Relaxed crystal structures

Ti4CrGe3 (P-31m), relaxed in r2SCAN:
{"group": "P-31m", "cell": {"a": 7.461, "c": 5.09}, "sites": [["Ti", "6k", 0.2475, 0, 0.2548], ["Ti", "2d", "1/3", "2/3", 0.5], ["Cr", "2c", "1/3", "2/3", 0], ["Ge", "6k", 0.6076, 0, 0.2391]]}
